Relaxed point defects in Cd2Sn3O8 (P4332)

Each is one defect in a periodic cell, named by the atoms that it adds and removes. Nearby atoms may have rearranged, and its site needn't be the most stable one. Unless it was free, the lattice is the bulk crystal's, which may come from another functional.

Cd in place of one Sn atom (Cd17O64Sn23, charge -1, atomic moments summing to 0.9 μB), loosely relaxed in r2SCAN:
104
Lattice="9.0691 9.0691 0 9.0691 0 -9.0691 0 9.0691 -9.0691" pbc="T T T"
Cd 11.339 11.332 -15.865
Cd 15.832 15.876 -15.871
O 14.506 14.493 -14.885
Sn 7.958 10.199 -14.781
Sn 14.768 12.499 -14.745
Sn 12.459 14.754 -14.703
O 9.955 10.301 -14.567
O 12.626 12.617 -14.6
O 7.741 8.159 -14.507
Cd 9.081 13.585 -13.565
O 12.251 10.39 -12.672
O 14.5 12.302 -12.72
O 12.308 14.505 -12.715
O 8.082 10.037 -12.647
Sn 7.93 7.899 -12.521
Sn 10.252 10.155 -12.512
O 9.981 8.141 -12.41
O 10.388 12.251 -12.427
Sn 12.496 12.443 -12.428
O 8.078 5.901 -12.261
O 5.882 8.079 -12.236
Cd 6.813 11.334 -11.359
Cd 11.327 6.829 -11.346
Cd 15.854 11.347 -11.342
Cd 11.326 15.831 -11.319
O 10.093 10.26 -10.492
O 12.411 12.558 -10.455
O 8.158 3.644 -10.361
O 7.786 7.781 -10.373
O 7.996 12.722 -10.293
Sn 10.204 3.374 -10.176
Sn 7.906 5.64 -10.213
Sn 5.633 7.936 -10.24
Sn 14.708 7.942 -10.233
Sn 7.91 14.694 -10.175
O 10.053 5.522 -10.058
Cd 10.203 12.392 -10.124
O 5.917 5.9 -10.046
O 3.639 7.787 -9.982
O 12.709 7.782 -9.98
O 5.824 9.975 -9.974
O 14.885 9.987 -9.965
O 10.021 14.688 -9.983
Cd 4.523 4.555 -9.067
Cd 0.001 9.061 -9.063
Cd 9.062 9.069 -9.072
Cd 4.552 13.607 -9.079
O 10.358 3.622 -8.182
O 8.177 5.828 -8.165
O 10.439 7.709 -8.078
O 5.528 8.091 -8.093
O 14.572 8.103 -8.088
O 8.158 14.942 -8.123
O 1.383 7.759 -8.038
Sn 5.681 10.239 -7.981
Sn 14.724 10.248 -7.973
O 10.312 12.758 -7.989
Sn 10.169 5.665 -7.904
Sn 3.378 7.977 -7.933
Sn 12.432 7.964 -7.937
Sn 10.156 14.773 -7.882
O 3.257 5.844 -7.769
O 12.317 5.813 -7.788
O 3.637 9.972 -7.795
O 12.685 9.956 -7.768
O 7.7 0.989 -7.707
O 5.51 3.171 -7.707
O 7.719 10.029 -7.688
O 5.521 12.23 -7.72
Cd 6.807 6.81 -6.801
Cd 11.346 11.34 -6.801
O 10.412 5.511 -5.911
O 1.357 5.613 -5.866
O 3.596 7.706 -5.892
O 12.623 7.682 -5.893
O 5.808 1.289 -5.824
O 5.458 5.433 -5.811
O 5.835 10.353 -5.836
Sn 5.703 3.437 -5.669
Sn 7.976 10.203 -5.696
Sn 3.409 5.718 -5.63
O 7.697 3.178 -5.517
O 3.551 3.572 -5.51
O 7.699 12.246 -5.512
O 7.784 8.159 -5.414
O 9.97 10.342 -5.44
Cd 9.081 13.611 -4.56
Cd 4.575 9.066 -4.536
Cd 13.599 9.066 -4.54
O 3.163 1.362 -3.554
O 5.42 3.241 -3.633
O 3.266 5.459 -3.63
O 8.092 10.054 -3.545
Sn 3.433 3.411 -3.371
Sn 7.95 7.9 -3.417
Sn 10.239 10.169 -3.396
O 1.286 3.254 -3.253
O 8.102 5.913 -3.167
O 5.903 8.08 -3.157
O 9.995 8.177 -3.242
O 0.984 1.378 -1.352
O 3.18 3.555 -1.376
O 7.781 7.797 -1.28
O 5.906 5.917 -0.966

Sn in place of one O atom (Cd16O63Sn25, charge +2), loosely relaxed in r2SCAN:
104
Lattice="9.0691 9.0691 0 9.0691 0 -9.0691 0 9.0691 -9.0691" pbc="T T T"
Cd 13.584 13.583 -18.134
Cd 11.155 11.269 -15.78
Cd 15.822 15.845 -15.839
Sn 8.277 10.58 -15.005
O 14.49 14.48 -14.824
Sn 10.304 8.089 -14.726
Sn 14.72 12.484 -14.719
Sn 12.45 14.758 -14.704
O 8.092 8.021 -14.559
O 12.549 12.583 -14.594
Cd 13.645 9.081 -13.569
Cd 18.113 13.598 -13.599
Cd 9.131 13.698 -13.528
O 12.092 10.38 -12.734
O 14.418 12.23 -12.685
O 12.236 14.461 -12.715
O 8.225 10.048 -12.641
Sn 7.876 7.934 -12.535
O 10.051 8.094 -12.373
Sn 12.438 12.436 -12.445
O 8.077 5.946 -12.278
O 5.877 8.169 -12.298
O 10.284 12.231 -12.253
Sn 10.216 10.12 -12.13
Cd 6.817 11.337 -11.376
Cd 11.314 15.879 -11.397
Cd 11.431 6.703 -11.257
Cd 15.854 11.34 -11.316
O 8.161 3.657 -10.397
O 7.787 7.836 -10.413
O 12.212 12.582 -10.436
Sn 5.636 7.973 -10.289
O 8.157 12.708 -10.321
Sn 10.203 3.369 -10.188
Sn 7.904 5.652 -10.238
Sn 14.699 7.941 -10.217
O 10.081 10.421 -10.171
Sn 7.869 14.708 -10.182
O 10.047 5.512 -10.061
O 5.904 5.931 -10.095
Sn 10.185 12.456 -10.089
O 3.631 7.788 -10.038
O 12.701 7.833 -9.961
O 5.793 10.007 -9.979
O 14.824 9.984 -9.98
O 10.058 14.605 -10.028
Cd 13.628 13.596 -9.121
Cd 8.992 8.972 -8.91
O 10.363 3.61 -8.189
O 8.187 5.867 -8.208
O 10.468 7.69 -8.069
O 5.524 8.096 -8.117
O 14.609 8.08 -8.073
O 10.351 12.716 -8.087
O 8.184 14.928 -8.14
O 1.374 7.764 -7.952
Sn 3.442 7.963 -8.026
Sn 14.776 10.236 -7.976
Sn 5.63 10.264 -7.976
O 7.739 1.039 -7.851
Sn 10.174 5.649 -7.909
Sn 12.457 7.955 -7.908
Sn 10.165 14.727 -7.932
O 3.227 5.826 -7.795
O 12.326 5.812 -7.78
O 5.487 3.163 -7.723
O 12.754 9.936 -7.679
O 3.571 9.954 -7.738
O 7.662 10.086 -7.677
O 5.495 12.243 -7.695
Cd 6.852 6.81 -6.818
Cd 11.339 11.267 -6.798
O 10.419 5.536 -5.915
O 1.299 5.887 -5.855
O 3.518 7.675 -5.892
O 12.653 7.68 -5.87
O 6.065 1.322 -5.838
O 5.487 5.448 -5.846
O 5.78 10.352 -5.821
Sn 5.729 3.446 -5.692
Sn 3.498 5.652 -5.666
Sn 7.926 10.22 -5.682
O 7.718 3.453 -5.58
O 3.535 3.568 -5.561
O 9.922 10.357 -5.466
O 7.653 12.262 -5.486
O 7.747 8.177 -5.417
Cd 4.578 0.112 -4.671
O 5.421 3.219 -3.663
O 3.238 5.436 -3.691
O 3.155 1.363 -3.631
O 8.071 10.058 -3.54
Sn 3.43 3.389 -3.389
Sn 7.915 7.912 -3.427
Sn 10.231 10.174 -3.436
O 1.283 3.261 -3.287
O 9.956 8.185 -3.255
O 8.078 5.925 -3.135
O 5.87 8.054 -3.148
O 1.045 1.377 -1.394
O 3.17 3.587 -1.408
O 7.77 7.785 -1.277
O 5.884 5.893 -0.96
Cd 9.082 9.085 -0.106

Sn in place of one O atom (Cd16O63Sn25, charge +4), loosely relaxed in r2SCAN:
104
Lattice="9.0691 9.0691 0 9.0691 0 -9.0691 0 9.0691 -9.0691" pbc="T T T"
Cd 15.829 15.922 -15.833
Sn 11.486 11.588 -15.614
O 14.4 14.434 -14.881
Sn 7.958 10.25 -14.778
Sn 14.904 12.508 -14.728
Sn 12.439 14.924 -14.675
O 10.009 10.491 -14.598
O 7.761 8.202 -14.466
Cd 9.109 4.596 -13.534
Cd 13.63 9.086 -13.518
Cd 9.013 13.619 -13.513
O 14.387 12.313 -12.774
O 12.198 10.502 -12.701
O 12.299 14.439 -12.738
O 8.114 10.103 -12.635
Sn 7.931 7.941 -12.473
Sn 10.213 10.218 -12.444
O 9.97 8.226 -12.322
O 8.086 5.946 -12.181
O 5.888 8.152 -12.155
O 10.344 12.351 -12.239
Sn 12.464 12.47 -12.243
Cd 11.291 6.868 -11.294
Cd 15.822 11.345 -11.341
Cd 6.827 11.365 -11.327
Cd 11.299 15.827 -11.283
O 10.056 10.46 -10.394
O 8.128 3.641 -10.334
O 7.775 7.816 -10.288
O 8.112 12.728 -10.278
O 12.217 12.654 -10.302
Sn 7.891 5.649 -10.15
Sn 5.666 7.915 -10.168
Sn 14.686 7.968 -10.197
Sn 10.141 3.383 -10.128
Cd 3.38 10.213 -10.144
Sn 10.14 12.448 -10.069
Sn 7.877 14.734 -10.141
O 10.072 5.477 -9.976
O 5.886 5.9 -9.989
O 12.684 7.816 -9.956
O 3.611 7.933 -9.954
O 14.847 10.023 -9.951
O 10.027 14.597 -9.987
O 5.667 10.045 -9.912
Cd 13.6 4.612 -9.033
Cd 9.121 9.078 -9.028
Cd 18.077 9.065 -9.011
Cd 4.528 4.563 -8.941
O 10.441 3.517 -8.091
O 8.181 5.796 -8.109
O 1.356 7.743 -8.063
O 14.554 8.122 -8.051
O 10.293 12.728 -8.091
O 8.132 14.915 -8.091
O 10.421 7.705 -7.995
O 5.463 8.142 -8.022
Sn 14.714 10.276 -7.951
Sn 10.172 5.664 -7.858
Sn 12.412 8.032 -7.931
Sn 5.704 10.237 -7.872
Sn 3.326 7.972 -7.812
O 12.671 10.011 -7.779
O 3.478 10.062 -7.781
Sn 10.127 14.769 -7.838
O 7.69 1.036 -7.689
O 5.51 3.19 -7.651
O 3.229 5.872 -7.726
O 12.306 5.864 -7.732
O 7.725 10.073 -7.676
O 5.392 12.221 -7.638
Cd 11.349 11.386 -6.794
Cd 6.8 6.794 -6.746
O 10.487 5.311 -5.884
O 5.816 1.319 -5.798
O 5.416 5.455 -5.766
O 1.351 5.581 -5.849
O 3.534 7.749 -5.804
O 12.584 7.8 -5.846
O 5.846 10.369 -5.777
Sn 8.02 10.176 -5.677
Sn 5.689 3.458 -5.618
Sn 3.385 5.74 -5.569
O 7.684 3.212 -5.474
O 3.524 3.578 -5.452
O 7.778 12.245 -5.465
O 7.8 8.157 -5.384
O 10.009 10.342 -5.43
Cd 4.577 0.07 -4.509
O 5.394 3.233 -3.571
O 3.208 5.484 -3.567
O 8.097 10.076 -3.516
O 3.174 1.343 -3.362
Sn 3.413 3.473 -3.35
Sn 7.931 7.912 -3.378
Sn 10.205 10.177 -3.412
O 1.283 3.243 -3.187
O 9.995 8.187 -3.197
O 8.09 5.931 -3.112
O 5.898 8.112 -3.117
O 1.096 1.351 -1.283
O 3.193 3.435 -1.296
O 7.764 7.809 -1.241
O 5.883 5.923 -0.951

Sn in place of one O atom (Cd16O63Sn25, charge +6), loosely relaxed in r2SCAN:
104
Lattice="9.0691 9.0691 0 9.0691 0 -9.0691 0 9.0691 -9.0691" pbc="T T T"
Cd 9.132 9.095 -18.038
Cd 13.645 13.674 -17.999
Cd 15.706 15.825 -15.907
Sn 9.91 12.311 -15.16
O 14.319 14.372 -14.93
Sn 7.837 9.968 -14.823
O 9.885 10.324 -14.783
Sn 14.977 12.484 -14.758
Sn 12.411 14.985 -14.686
O 7.686 7.999 -14.469
Cd 9.182 4.558 -13.5
Cd 4.567 9.127 -13.543
Cd 13.674 9.126 -13.522
O 10.327 12.293 -13.039
O 14.317 12.279 -12.847
Cd 8.046 13.301 -12.834
O 12.259 14.431 -12.786
O 8.064 10.046 -12.733
Sn 10.187 10.158 -12.591
O 12.17 10.446 -12.648
Sn 7.904 7.833 -12.46
Sn 12.391 12.443 -12.358
O 9.936 8.193 -12.343
O 8.071 5.857 -12.18
O 5.884 8.122 -12.152
Cd 11.337 6.859 -11.362
Cd 15.833 11.388 -11.4
Cd 11.27 15.797 -11.273
Cd 6.828 11.141 -11.216
O 9.891 10.607 -10.586
O 8.129 12.827 -10.529
O 12.038 12.695 -10.443
O 8.175 3.6 -10.321
O 7.778 7.759 -10.311
Sn 7.875 5.589 -10.151
Sn 5.65 7.836 -10.158
Sn 14.682 7.991 -10.234
Sn 10.198 3.413 -10.118
O 5.873 5.81 -10.064
O 10.102 5.5 -10.019
O 12.681 7.836 -9.982
O 14.8 10.061 -10.042
Cd 3.398 10.206 -10.021
Sn 7.92 14.867 -10.025
O 3.614 7.852 -9.943
O 5.706 9.951 -9.884
Sn 10.074 12.486 -9.933
O 10.043 14.602 -9.87
Cd 9.085 9.121 -9.136
Cd 13.512 13.624 -9.037
O 8.195 5.811 -8.122
O 14.545 8.171 -8.073
Sn 14.715 10.306 -8.06
O 10.296 3.638 -8.028
Sn 10.185 5.815 -7.954
O 1.402 7.733 -7.975
O 10.42 7.829 -8.03
O 5.563 8.02 -8.038
Sn 12.419 8.108 -7.964
O 10.253 12.71 -7.988
O 8.167 14.863 -8
Sn 3.395 7.954 -7.78
O 3.672 9.953 -7.81
O 12.677 10.087 -7.843
Sn 5.723 10.162 -7.831
O 7.672 1.029 -7.729
O 5.539 3.217 -7.745
O 3.275 5.825 -7.677
O 12.28 5.936 -7.732
O 7.777 10.089 -7.692
Sn 10.174 14.79 -7.718
O 5.503 12.188 -7.644
Cd 6.888 6.835 -6.693
Cd 11.403 11.402 -6.723
O 10.431 5.224 -5.94
O 12.56 7.854 -5.865
O 5.806 1.33 -5.831
O 1.458 5.566 -5.753
O 3.644 7.715 -5.77
O 7.882 3.183 -5.666
Sn 5.702 3.424 -5.734
O 5.555 5.414 -5.73
Sn 8.108 10.187 -5.691
O 5.944 10.351 -5.748
Sn 3.501 5.733 -5.525
O 7.844 12.257 -5.457
O 3.625 3.559 -5.401
O 7.917 8.181 -5.351
O 10.092 10.358 -5.388
O 5.647 3.278 -3.621
O 3.406 5.485 -3.517
O 8.174 10.145 -3.504
Sn 10.297 10.241 -3.374
O 3.296 1.391 -3.282
Sn 3.585 3.484 -3.279
Sn 8.007 8.025 -3.336
O 1.414 3.282 -3.157
O 5.959 8.103 -3.137
O 10.069 8.267 -3.128
O 8.282 6.087 -2.96
O 1.156 1.397 -1.243
O 3.263 3.465 -1.234
O 7.77 7.908 -1.165
O 5.919 5.954 -0.873

Sn in place of one O atom (Cd16O63Sn25, charge +3, atomic moments summing to 0.8 μB), loosely relaxed in r2SCAN:
104
Lattice="9.0691 9.0691 0 9.0691 0 -9.0691 0 9.0691 -9.0691" pbc="T T T"
Cd 11.299 11.331 -15.887
Cd 15.795 15.815 -15.881
Sn 8.129 10.385 -14.889
Sn 10.257 8.116 -14.79
O 14.496 14.481 -14.813
Sn 14.727 12.482 -14.722
Sn 12.452 14.762 -14.706
O 8.074 8.025 -14.564
O 12.561 12.595 -14.594
Cd 13.669 9.099 -13.555
Cd 18.115 13.582 -13.6
Cd 9.117 13.683 -13.549
O 12.095 10.39 -12.771
O 8.207 10.024 -12.66
O 14.421 12.221 -12.691
O 12.247 14.468 -12.715
O 10.087 8.108 -12.558
Sn 7.868 7.895 -12.513
Sn 12.444 12.447 -12.451
O 8.102 5.93 -12.266
O 5.88 8.148 -12.289
O 10.285 12.235 -12.264
Sn 10.224 10.138 -12.174
Cd 6.805 11.351 -11.357
Cd 11.311 15.876 -11.403
Cd 11.42 6.723 -11.264
Cd 15.861 11.345 -11.328
O 8.166 3.652 -10.396
O 7.81 7.822 -10.41
O 12.217 12.578 -10.438
Sn 5.638 7.957 -10.277
O 8.167 12.709 -10.322
Sn 10.207 3.38 -10.196
Sn 7.909 5.637 -10.217
Sn 14.707 7.943 -10.22
O 10.069 10.41 -10.217
Sn 7.884 14.714 -10.193
O 10.052 5.521 -10.059
O 5.909 5.924 -10.08
Sn 10.192 12.457 -10.09
O 3.627 7.778 -10.031
O 12.702 7.847 -9.977
O 5.819 9.985 -9.976
O 14.869 9.985 -9.97
O 10.069 14.612 -10.017
Cd 13.62 13.592 -9.103
Cd 9.003 8.981 -8.91
O 10.329 3.602 -8.186
O 8.19 5.859 -8.195
O 10.467 7.69 -8.072
O 5.51 8.086 -8.096
O 14.6 8.084 -8.078
O 10.368 12.72 -8.086
O 8.187 14.927 -8.143
Sn 3.427 7.968 -8.028
Sn 14.76 10.235 -7.974
Sn 5.656 10.259 -7.975
Sn 10.179 5.652 -7.909
O 1.347 7.801 -7.904
Sn 12.453 7.96 -7.92
Sn 10.16 14.725 -7.924
O 7.737 0.985 -7.774
O 12.326 5.811 -7.784
O 3.224 5.852 -7.768
O 3.596 9.946 -7.772
O 5.514 3.166 -7.708
O 12.74 9.948 -7.712
O 7.68 10.093 -7.678
O 5.469 12.236 -7.697
Cd 6.869 6.824 -6.815
Cd 11.354 11.275 -6.779
O 10.421 5.516 -5.918
O 12.643 7.68 -5.883
O 5.994 1.289 -5.817
O 5.481 5.472 -5.84
O 1.261 5.944 -5.843
O 3.357 7.752 -5.837
O 5.789 10.349 -5.828
Sn 5.737 3.458 -5.684
Sn 7.939 10.223 -5.68
O 3.54 3.597 -5.555
Sn 3.484 5.688 -5.645
O 7.749 3.302 -5.531
O 9.933 10.363 -5.458
O 7.66 12.266 -5.505
O 7.76 8.182 -5.417
Cd 13.597 9.142 -4.629
O 5.433 3.241 -3.66
O 3.237 5.454 -3.68
O 3.16 1.377 -3.61
O 8.079 10.062 -3.54
Sn 3.436 3.401 -3.387
Sn 7.927 7.914 -3.428
Sn 10.235 10.18 -3.429
O 1.29 3.268 -3.284
O 9.965 8.192 -3.252
O 5.878 8.051 -3.151
O 8.088 5.921 -3.148
O 1.056 1.385 -1.385
O 3.175 3.596 -1.405
O 7.781 7.785 -1.281
O 5.9 5.898 -0.955
Cd 9.058 9.117 -0.115
Cd 4.527 4.528 -0.006

Sn in place of one O atom (Cd16O63Sn25, charge +5, atomic moments summing to 0.8 μB), loosely relaxed in r2SCAN:
104
Lattice="9.0691 9.0691 0 9.0691 0 -9.0691 0 9.0691 -9.0691" pbc="T T T"
Cd 15.851 15.946 -15.848
Sn 11.36 11.475 -15.726
O 14.431 14.449 -14.858
Sn 7.913 10.246 -14.777
Sn 14.946 12.528 -14.682
Sn 12.482 14.949 -14.665
O 9.977 10.481 -14.633
O 7.747 8.208 -14.445
Cd 4.587 9.138 -13.567
Cd 9.118 4.619 -13.522
Cd 13.638 9.078 -13.521
Cd 9.012 13.609 -13.512
O 12.177 10.621 -12.954
O 14.4 12.341 -12.744
O 12.312 14.466 -12.729
O 8.134 10.124 -12.639
Sn 7.947 7.958 -12.453
Sn 10.224 10.243 -12.452
O 9.994 8.252 -12.335
O 8.114 5.967 -12.151
O 10.352 12.363 -12.222
Sn 12.476 12.512 -12.215
O 5.908 8.194 -12.122
Cd 11.286 6.863 -11.3
Cd 15.841 11.333 -11.328
Cd 6.816 11.364 -11.328
Cd 11.289 15.844 -11.259
O 10.105 10.449 -10.398
O 8.132 3.651 -10.337
O 7.793 7.833 -10.261
O 12.226 12.633 -10.28
O 8.11 12.714 -10.273
Sn 10.14 3.377 -10.175
Sn 14.681 7.957 -10.2
Cd 3.375 10.206 -10.157
Sn 7.878 14.723 -10.153
Sn 7.904 5.659 -10.124
Sn 5.682 7.94 -10.139
Sn 10.138 12.44 -10.057
O 10.092 5.464 -9.956
O 12.675 7.814 -9.959
O 14.838 10.014 -9.962
O 10.027 14.586 -9.988
O 5.905 5.929 -9.943
O 3.619 7.942 -9.938
O 5.649 10.08 -9.874
Cd 13.598 4.616 -9.047
Cd 9.14 9.096 -9.005
Cd 18.065 9.057 -9.025
Cd 4.535 4.569 -8.933
O 10.438 3.473 -8.128
O 8.213 5.772 -8.075
O 1.343 7.734 -8.073
O 14.544 8.12 -8.055
O 10.279 12.719 -8.082
O 8.12 14.899 -8.1
O 10.414 7.69 -7.954
O 5.443 8.176 -7.992
Sn 14.704 10.28 -7.964
Sn 12.406 8.042 -7.935
Sn 10.206 5.642 -7.847
Sn 3.311 7.948 -7.808
O 12.663 10.019 -7.797
O 3.412 10.057 -7.751
Sn 5.692 10.259 -7.839
Sn 10.114 14.758 -7.835
O 7.679 1.018 -7.69
O 5.526 3.192 -7.66
O 3.22 5.862 -7.725
O 12.323 5.872 -7.724
O 7.716 10.121 -7.685
O 5.174 12.21 -7.522
Cd 6.798 6.79 -6.752
Cd 11.355 11.389 -6.791
O 10.615 5.057 -5.906
O 5.795 1.323 -5.805
O 5.411 5.463 -5.772
O 1.346 5.593 -5.849
O 3.52 7.753 -5.8
O 12.567 7.82 -5.84
O 5.866 10.384 -5.752
Sn 8.034 10.175 -5.684
Sn 5.687 3.468 -5.628
Sn 3.379 5.741 -5.564
O 7.683 3.211 -5.485
O 3.526 3.583 -5.457
O 7.812 12.257 -5.48
O 7.805 8.155 -5.398
O 10.02 10.323 -5.444
O 5.398 3.231 -3.581
O 3.203 5.479 -3.565
O 8.102 10.074 -3.526
O 3.177 1.339 -3.365
Sn 3.42 3.468 -3.358
Sn 7.926 7.909 -3.389
Sn 10.212 10.162 -3.43
O 1.286 3.234 -3.21
O 9.993 8.175 -3.213
O 8.094 5.926 -3.125
O 5.892 8.108 -3.12
O 1.094 1.342 -1.298
O 3.193 3.427 -1.302
O 7.758 7.797 -1.253
O 5.883 5.911 -0.962

Sn in place of one Cd atom (Cd15O64Sn25, charge +2), relaxed in r2SCAN:
104
Lattice="9.0691 9.0691 0 9.0691 0 -9.0691 0 9.0691 -9.0691" pbc="T T T"
Cd 11.363 11.363 -15.849
Cd 15.828 15.876 -15.834
O 14.509 14.496 -14.883
Sn 8.001 10.195 -14.755
Sn 14.771 12.506 -14.742
Sn 12.468 14.772 -14.703
O 12.629 12.629 -14.58
O 7.804 8.162 -14.51
O 9.986 10.338 -14.528
Cd 9.066 13.597 -13.59
O 14.496 12.325 -12.701
O 12.326 14.508 -12.713
O 8.104 10.048 -12.631
O 12.248 10.417 -12.617
Sn 7.944 7.892 -12.505
Sn 10.256 10.155 -12.468
Sn 12.506 12.467 -12.437
O 9.986 8.165 -12.334
O 10.358 12.31 -12.32
O 8.098 5.898 -12.241
O 5.9 8.096 -12.243
Cd 15.877 11.376 -11.382
Cd 11.319 6.797 -11.33
Cd 6.811 11.318 -11.346
Cd 11.377 15.829 -11.334
O 7.779 7.78 -10.361
O 10.064 10.427 -10.427
O 12.248 12.634 -10.439
O 8.164 12.699 -10.359
O 8.163 3.63 -10.338
Sn 7.893 5.636 -10.196
Sn 5.635 7.945 -10.248
Sn 14.678 7.952 -10.225
Sn 10.212 12.415 -10.175
Sn 7.916 14.676 -10.188
Sn 10.196 3.385 -10.14
O 10.05 5.51 -10.038
O 5.897 5.899 -10.043
O 3.629 7.807 -9.978
O 12.7 7.787 -9.979
O 5.808 9.987 -9.975
O 14.981 9.981 -9.963
O 10.047 14.592 -10.03
Cd 13.597 4.549 -9.076
Cd 4.516 4.564 -9.061
Cd 9.064 9.063 -9.075
O 10.342 3.614 -8.157
O 8.167 5.811 -8.155
O 1.289 7.855 -8.203
O 10.333 12.678 -8.176
O 8.179 14.985 -8.159
O 10.431 7.713 -8.079
O 5.509 8.104 -8.092
O 14.593 8.11 -8.094
Sn 14.702 10.237 -7.997
Sn 5.671 10.256 -7.984
Sn 10.157 5.672 -7.885
Sn 3.385 8.002 -7.945
Sn 12.418 7.966 -7.93
Sn 10.144 14.701 -7.903
O 7.856 0.866 -7.782
O 12.312 5.821 -7.784
O 3.163 5.889 -7.815
O 3.613 9.985 -7.802
O 12.679 9.964 -7.812
O 5.536 3.156 -7.743
O 7.712 10.061 -7.711
O 5.52 12.248 -7.722
Cd 6.795 6.811 -6.824
Cd 11.325 11.323 -6.817
O 5.888 1.255 -5.908
O 5.411 5.427 -5.866
O 1.327 5.539 -5.915
O 10.418 5.522 -5.893
O 3.514 7.704 -5.902
O 12.634 7.702 -5.894
O 5.82 10.356 -5.829
Sn 5.703 3.435 -5.696
Sn 7.965 10.21 -5.724
O 7.704 3.169 -5.553
Sn 3.374 5.703 -5.634
O 3.543 3.542 -5.528
O 9.965 10.328 -5.463
O 7.701 12.247 -5.503
O 7.783 8.161 -5.441
Cd 4.563 0.008 -4.553
Cd 0.01 4.516 -4.506
Cd 4.549 9.063 -4.541
O 5.428 3.204 -3.659
O 3.205 5.411 -3.643
O 3.157 1.327 -3.531
Sn 7.953 7.914 -3.464
O 8.111 10.045 -3.548
Sn 3.437 3.374 -3.367
Sn 10.238 10.141 -3.439
O 1.257 3.161 -3.183
O 9.981 8.176 -3.159
O 8.102 5.944 -3.135
O 5.938 8.098 -3.128
O 3.169 3.513 -1.367
O 0.869 1.288 -1.214
O 7.883 7.883 -1.189
O 5.945 5.935 -0.972
Sn 9.04 9.038 -0.033

Sn in place of one Cd atom (Cd15O64Sn25, charge +1, atomic moments summing to 0.7 μB), loosely relaxed in r2SCAN:
104
Lattice="9.0691 9.0691 0 9.0691 0 -9.0691 0 9.0691 -9.0691" pbc="T T T"
Cd 11.354 11.354 -15.857
Cd 15.836 15.875 -15.844
O 14.509 14.498 -14.881
Sn 7.995 10.196 -14.761
Sn 14.771 12.506 -14.741
Sn 12.467 14.772 -14.701
O 12.626 12.626 -14.582
O 7.799 8.159 -14.507
O 9.983 10.338 -14.523
Cd 9.065 13.598 -13.592
O 14.498 12.325 -12.699
O 12.328 14.508 -12.709
O 8.1 10.049 -12.629
O 12.247 10.418 -12.615
Sn 7.943 7.893 -12.506
Sn 10.253 10.156 -12.469
Sn 12.507 12.466 -12.437
O 9.985 8.165 -12.331
O 10.358 12.31 -12.319
O 8.094 5.899 -12.241
O 5.898 8.092 -12.241
Cd 15.878 11.364 -11.373
Cd 11.324 6.797 -11.331
Cd 6.808 11.323 -11.345
Cd 11.365 15.838 -11.335
O 7.78 7.781 -10.359
O 10.065 10.429 -10.426
O 12.249 12.627 -10.439
O 8.163 12.698 -10.356
O 8.161 3.632 -10.342
Sn 7.895 5.635 -10.197
Sn 5.633 7.943 -10.246
Sn 14.682 7.948 -10.228
Sn 10.211 12.419 -10.174
Sn 7.913 14.681 -10.192
Sn 10.198 3.379 -10.146
O 10.051 5.511 -10.041
O 5.899 5.898 -10.046
O 3.631 7.802 -9.98
O 12.699 7.791 -9.98
O 5.809 9.986 -9.975
O 14.956 9.981 -9.966
O 10.05 14.586 -10.036
Cd 13.599 4.547 -9.076
Cd 4.52 4.557 -9.063
Cd 9.065 9.064 -9.074
O 10.343 3.619 -8.159
O 8.167 5.813 -8.156
O 1.302 7.82 -8.179
O 10.335 12.678 -8.174
O 8.175 14.957 -8.159
O 10.431 7.713 -8.077
O 5.509 8.099 -8.091
O 14.586 8.104 -8.092
Sn 14.708 10.236 -7.991
Sn 5.67 10.253 -7.983
Sn 10.159 5.671 -7.887
Sn 3.377 7.996 -7.944
Sn 12.42 7.966 -7.93
Sn 10.149 14.707 -7.904
O 7.821 0.886 -7.767
O 12.312 5.821 -7.783
O 3.183 5.871 -7.808
O 3.617 9.982 -7.802
O 12.679 9.966 -7.81
O 5.533 3.159 -7.736
O 7.712 10.062 -7.71
O 5.521 12.247 -7.72
Cd 6.796 6.81 -6.819
Cd 11.33 11.328 -6.81
O 5.87 1.263 -5.889
O 5.42 5.43 -5.855
O 1.334 5.537 -5.912
O 10.419 5.525 -5.893
O 3.518 7.705 -5.9
O 12.628 7.702 -5.892
O 5.82 10.356 -5.828
Sn 5.704 3.437 -5.69
Sn 7.966 10.21 -5.72
Sn 3.381 5.705 -5.634
O 7.704 3.171 -5.549
O 3.547 3.547 -5.526
O 9.966 10.328 -5.464
O 7.701 12.248 -5.509
O 7.785 8.161 -5.441
Cd 4.558 0.007 -4.549
Cd 0.009 4.521 -4.513
Cd 4.548 9.063 -4.54
O 5.432 3.219 -3.652
O 3.22 5.422 -3.641
O 8.106 10.047 -3.554
O 3.161 1.336 -3.536
Sn 7.949 7.911 -3.459
Sn 3.44 3.383 -3.367
Sn 10.239 10.148 -3.434
O 1.266 3.183 -3.203
O 9.981 8.173 -3.186
O 8.096 5.934 -3.145
O 5.928 8.094 -3.137
O 3.173 3.519 -1.368
O 0.898 1.302 -1.252
O 7.871 7.869 -1.201
O 5.935 5.926 -0.978
Sn 9.052 9.05 -0.023
